Relaxed surfaces of AgMg2InS4 (Pmn21)

Miller indices refer to the conventional cell with roughly a = 8.1 Å, b = 7.0 Å, c = 6.6 Å. A slab's termination, or an adsorbate's site, needn't be the most stable one. Unless it was free, the lattice is the bulk crystal's, which may come from another functional.

A (010) slab with CO added as an adsorbate (Ag4CIn4Mg8OS16), relaxed in r2SCAN with the first 24 atoms held:
34
Lattice="6.6226 0 0 0 8.1986 0 0 0 26.0305" pbc="T T F"
S 6.078 4.099 5.728
S 5.811 0 5.98
Ag 3.8 4.099 6.523
In 3.533 0 6.62
Mg 6.534 2.156 6.983
Mg 6.534 6.043 6.983
S 2.417 2.056 7.196
S 2.417 6.142 7.196
S 5.701 2.09 9.352
S 5.701 6.108 9.352
Mg 3.25 2.082 9.531
Mg 3.25 6.116 9.531
Ag 6.6 0 10.534
In 6.529 4.099 10.516
S 2.535 0 10.628
S 2.391 4.099 10.563
S 5.846 4.099 12.902
In 3.218 0 13.014
S 5.703 0 12.968
Ag 3.289 4.099 12.996
Mg 6.561 2.017 14
Mg 6.561 6.182 14
S 2.389 2.009 14.179
S 2.389 6.19 14.179
S 5.718 2.044 16.325
S 5.718 6.154 16.326
Mg 3.212 1.938 16.539
Mg 3.212 6.259 16.539
Ag 0.472 0 17.001
In 0.16 4.099 17.045
S 2.498 4.099 17.554
S 2.747 -0.001 17.818
C 5.798 4.086 19.422
O 5.412 4.07 20.474

A (010) slab with CO added as an adsorbate (Ag4CIn4Mg8OS16), relaxed in r2SCAN with the first 24 atoms held:
34
Lattice="6.6226 0 0 0 8.1986 0 0 0 26.0305" pbc="T T F"
S 6.078 4.099 5.728
S 5.811 0 5.98
Ag 3.8 4.099 6.523
In 3.533 0 6.62
Mg 6.534 2.156 6.983
Mg 6.534 6.043 6.983
S 2.417 2.056 7.196
S 2.417 6.142 7.196
S 5.701 2.09 9.352
S 5.701 6.108 9.352
Mg 3.25 2.082 9.531
Mg 3.25 6.116 9.531
Ag 6.6 0 10.534
In 6.529 4.099 10.516
S 2.535 0 10.628
S 2.391 4.099 10.563
S 5.846 4.099 12.902
In 3.218 0 13.014
S 5.703 0 12.968
Ag 3.289 4.099 12.996
Mg 6.561 2.017 14
Mg 6.561 6.182 14
S 2.389 2.009 14.179
S 2.389 6.19 14.179
S 5.749 2.023 16.343
S 5.748 6.178 16.343
Mg 3.234 1.955 16.525
Mg 3.234 6.245 16.525
In 0.207 4.1 16.873
S 2.486 4.099 17.539
Ag 0.295 0.014 17.807
S 2.738 0.001 17.764
C 5.707 8.187 19.543
O 5.317 8.177 20.602
